Relaxed structures: P3121 B2O3(01-11) on R3m MoS2(0001)

2 cells of B2O3(01-11) on 9 of MoS2(0001), with [2-1-10] along [41-50]; the film is strained by +4.3% and −3.2% in the plane and +0.4% along its normal. The learned potential PET-MAD placed the film on the substrate, for up to three pairs of terminations. DFT then relaxed up to 6 Å on each side of the interface, with the rest of the substrate held and the rest of the film rigid, and the same atoms of each slab alone.

The strained slab of P3121 B2O3(01-11) alone (60 B and 90 O atoms), relaxed in r2SCAN+rVV10:
150
Lattice="-1.5888 8.2555 0 -9.5327 0 0 0 0 30.24" pbc="T T F"
O -9.49 1.649 7.06
O -10.285 5.778 7.061
O -2.28 1.178 7.304
O -3.075 5.31 7.305
B -0.953 0.837 7.493
B -1.748 4.967 7.495
O -8.027 3.406 7.558
O -8.823 7.534 7.558
O -6.24 1.347 7.86
B -6.944 4.115 7.927
O -7.036 5.476 7.86
B -7.739 8.241 7.926
B -8.762 2.356 7.991
B -9.557 6.484 7.992
B -5.332 2.283 8.236
O -5.71 3.595 8.234
B -6.127 6.412 8.236
O -6.503 7.724 8.234
O -1.454 3.899 8.328
O -2.249 8.025 8.326
B -3.002 1.205 8.47
B -3.796 5.336 8.471
O -4.059 2.034 8.628
O -4.854 6.165 8.628
O -8.908 2.007 9.319
O -9.703 6.134 9.32
B -2.124 3.991 9.514
B -2.918 8.116 9.513
O -2.481 0.613 9.608
O -3.275 4.743 9.61
B -8.64 2.652 10.494
O -7.994 3.857 10.463
B -9.434 6.78 10.494
O -8.787 7.986 10.465
O -1.602 3.357 10.596
O -2.397 7.484 10.597
O -6.864 5.792 11.049
O -6.068 1.666 11.05
B -6.665 0.506 11.461
B -5.008 2.385 11.514
O -5.113 3.743 11.465
B -7.461 4.633 11.46
B -5.805 6.51 11.513
O -5.905 7.868 11.466
O -8.944 1.992 11.667
O -9.738 6.12 11.667
B -3.39 0.558 11.809
B -4.185 4.686 11.809
O -3.797 1.86 11.87
B -1.917 3.609 11.908
O -4.593 5.987 11.869
B -2.712 7.736 11.909
O -2.132 0.303 12.279
O -2.926 4.431 12.279
O -6.865 0.182 12.775
B -9.528 2.35 12.849
O -7.66 4.31 12.775
B -10.323 6.478 12.849
O -1.093 3.169 12.903
O -1.888 7.296 12.903
B -6.651 0.898 13.928
O -6.01 2.108 13.882
B -7.446 5.026 13.928
O -6.804 6.236 13.882
O -9.05 1.787 14.005
O -9.845 5.914 14.005
O -4.883 4.064 14.461
O -5.677 8.192 14.461
O -3.121 2.019 14.848
O -3.916 6.147 14.848
B -3.022 0.658 14.912
B -5.477 2.899 14.873
B -3.817 4.786 14.912
B -6.271 7.027 14.873
O -6.974 0.262 15.1
O -7.768 4.39 15.1
B -2.209 2.961 15.232
B -3.003 7.089 15.232
O -1.829 0.132 15.305
B -9.43 1.959 15.309
O -2.623 4.26 15.305
B -10.224 6.086 15.309
O -0.95 2.724 15.698
O -1.744 6.851 15.698
O -5.683 2.603 16.194
O -6.478 6.73 16.194
B -7.552 0.643 16.268
O -8.649 1.462 16.322
B -8.346 4.771 16.268
O -9.444 5.589 16.322
O -4.033 0.401 17.301
B -5.469 3.319 17.347
O -4.828 4.529 17.301
B -6.264 7.447 17.347
O -7.074 0.079 17.424
O -7.868 4.207 17.424
O -2.906 2.357 17.88
O -3.701 6.485 17.88
O -1.145 0.312 18.267
B -3.5 1.192 18.292
B -1.841 3.079 18.331
O -1.939 4.44 18.267
B -4.295 5.32 18.292
B -2.635 7.207 18.331
O -5.79 2.704 18.539
O -6.585 6.832 18.539
B -9.764 1.262 18.63
B -10.559 5.39 18.63
B -7.461 0.252 18.73
O -0.626 2.56 18.666
B -8.255 4.38 18.73
O -1.42 6.688 18.666
O -8.519 1.008 19.111
O -9.313 5.136 19.111
O -3.652 0.841 19.599
O -4.446 4.969 19.599
B -6.357 3.125 19.718
O -7.48 3.903 19.75
B -7.151 7.253 19.718
O -8.274 8.031 19.75
O -2.641 2.763 20.586
O -3.435 6.891 20.586
B -3.36 1.595 20.688
B -4.154 5.723 20.688
O -5.853 2.649 20.896
O -6.647 6.776 20.896
O -0.958 0.575 21.55
O -1.752 4.703 21.55
B -2.335 3.488 21.728
B -3.129 7.615 21.728
O -3.829 1.177 21.902
O -4.623 5.304 21.902
B -9.414 1.293 21.954
O -9.553 2.652 21.963
B -10.208 5.421 21.954
O -10.347 6.78 21.963
B -6.172 2.847 22.23
B -6.967 6.975 22.23
O -8.228 0.771 22.345
B -8.609 3.603 22.276
O -9.022 4.899 22.345
B -9.404 7.73 22.276
B -3.978 2.26 22.749
O -7.343 3.356 22.656
B -4.772 6.387 22.749
O -8.137 7.484 22.656
O -2.908 3.118 22.923
O -3.702 7.246 22.923
O -5.22 2.578 23.186
O -6.014 6.706 23.186
